Relaxed surfaces of MgZrB2O6 (R-3)

Miller indices refer to the conventional cell with roughly a = 4.8 Å, c = 15.2 Å. A slab's termination, or an adsorbate's site, needn't be the most stable one. Unless it was free, the lattice is the bulk crystal's, which may come from another functional.

A (10-17) slab (24 B, 12 Mg, 72 O and 12 Zr atoms), relaxed in r2SCAN:
120
Lattice="9.5055 0 0 -2.3764 10.8538 0 0 0 26.6588" pbc="T T F"
O 0.891 0.431 7.602
O 5.661 0.526 7.608
O 3.36 1.097 7.702
B 4.698 1.388 7.938
O 8.238 1.263 7.996
B 0.067 1.431 8.017
Mg 2.614 2.825 8.227
O 5.843 8.55 8.344
O 1.117 8.506 8.417
O 0.66 2.624 8.533
O 4.864 2.64 8.534
Zr -0.077 10.376 8.696
Zr 4.771 10.543 8.661
O -1.312 8.713 8.957
O 3.465 8.827 9.002
B 2.15 9.127 9.072
B 6.878 9.074 9.055
O 3.012 4.351 9.377
O 7.729 4.339 9.515
Mg -0.051 7.257 9.594
Mg 4.675 7.329 9.567
O 0.909 5.418 9.764
O 5.653 5.488 9.776
O 6.514 10.146 9.837
O 1.72 10.239 9.778
B 2.285 5.416 9.852
B 7.038 5.446 9.879
Zr -0.094 3.547 10.313
Zr 4.856 3.575 10.345
O 1.74 0.663 10.401
O 6.473 0.665 10.408
O 2.95 6.48 10.423
O 7.707 6.518 10.441
O 3.726 1.877 10.947
B 7.131 1.736 10.952
B 2.359 1.77 10.959
O 8.499 1.807 10.963
O 1.605 2.82 11.435
O 0.691 8.023 11.353
O 5.415 8.021 11.363
Mg 0.03 0.044 11.522
Mg 4.761 0.073 11.495
O 6.401 2.79 11.481
O -1.363 9.045 11.934
B 0.009 9.074 11.935
O 3.37 9.066 11.93
B 4.744 9.086 11.934
O -0.681 4.354 12.225
O 4.065 4.358 12.192
Zr 2.401 7.233 12.328
Zr 7.128 7.237 12.332
O 0.688 10.123 12.511
O 5.432 10.121 12.524
B -0.005 5.395 12.795
O 1.374 5.444 12.781
B 4.751 5.384 12.787
O 6.132 5.415 12.774
O 0.709 0.828 13.317
O 5.446 0.84 13.312
Mg 2.354 3.639 13.281
O 4.059 6.444 13.346
O -0.709 6.456 13.342
Mg 7.151 3.645 13.378
O 8.131 1.84 13.878
B 0.005 1.889 13.864
O 3.374 1.869 13.884
B 4.754 1.9 13.872
O 1.697 8.017 14.135
O 6.441 8.015 14.148
Zr 2.377 0.047 14.327
Zr 7.105 0.051 14.331
O 0.681 2.931 14.434
O 5.441 2.926 14.466
O -1.013 9.093 14.725
B 2.386 9.052 14.725
O 3.759 9.072 14.729
B 7.12 9.064 14.724
Mg -0.03 7.24 15.137
O 3.105 4.494 15.178
O 7.901 4.464 15.223
Mg 4.744 7.211 15.163
O 1.714 10.116 15.295
O 6.438 10.115 15.306
O 5.78 5.407 15.712
O 1.007 5.477 15.696
B 2.375 5.548 15.707
B 7.146 5.514 15.7
O 1.799 0.766 16.218
O 6.555 0.804 16.236
Zr 0.094 3.737 16.346
Zr 4.649 3.709 16.313
O 3.033 6.619 16.251
O 7.765 6.621 16.258
B 2.468 1.838 16.78
B 7.22 1.868 16.807
O 0.616 7.992 16.822
O 3.852 1.796 16.883
O 8.597 1.867 16.895
O 5.409 7.899 16.881
Mg 0.051 0.027 17.065
O 1.776 2.945 17.144
Mg 2.454 10.809 17.092
O 6.493 2.933 17.282
B 4.979 9.011 17.587
B 0.251 9.064 17.604
O 3.664 9.311 17.657
O -1.064 9.425 17.702
Zr 2.359 7.595 17.997
Zr 7.206 7.762 17.963
O 4.641 4.644 18.125
O -0.66 4.66 18.126
O 6.012 9.632 18.242
O 1.286 9.588 18.315
Mg 6.892 4.459 18.432
B -0.067 5.853 18.642
B 4.807 5.896 18.72
O 1.267 6.021 18.663
O 6.146 6.187 18.956
O 3.844 6.758 19.051
O -0.891 6.853 19.057

A (10-14) slab (8 B, 4 Mg, 24 O and 4 Zr atoms), relaxed in r2SCAN:
40
Lattice="4.7527 0 0 0 7.4623 0 0 0 24.9853" pbc="T T F"
O 0.823 3.096 7.523
O 3.956 6.805 7.555
O 1.35 0.245 8.207
B 4.686 0.197 8.239
O 3.408 3.905 8.176
B 0.033 3.963 8.214
Zr 2.299 2.07 8.442
Mg 2.447 5.871 8.373
O 4.083 1.169 9.096
O 0.672 4.866 9.084
O 1.683 2.385 10.334
O 3.063 6.11 10.348
Zr 0.03 5.128 11.046
Mg 4.713 1.371 11.085
O 3.755 3.272 11.102
O 0.99 7.001 11.091
B 2.368 7.013 11.124
B 2.388 3.264 11.155
O 3.039 0.431 11.934
O 1.687 4.142 11.932
O 0.689 1.702 13.053
O 4.09 5.413 13.051
B 4.741 2.58 13.83
Zr 2.346 0.716 13.939
O 3.375 2.571 13.883
Mg 2.416 4.472 13.9
B 0.008 6.293 13.861
O 1.386 6.305 13.894
O 4.066 7.196 14.637
O 0.693 3.459 14.651
O 1.704 0.978 15.901
O 3.046 4.674 15.89
Zr 0.078 3.774 16.543
Mg 4.682 7.435 16.613
B 2.443 5.647 16.746
B 2.343 1.881 16.772
O 3.721 1.938 16.809
O 1.026 5.599 16.778
O 3.173 6.501 17.43
O 1.553 2.747 17.462
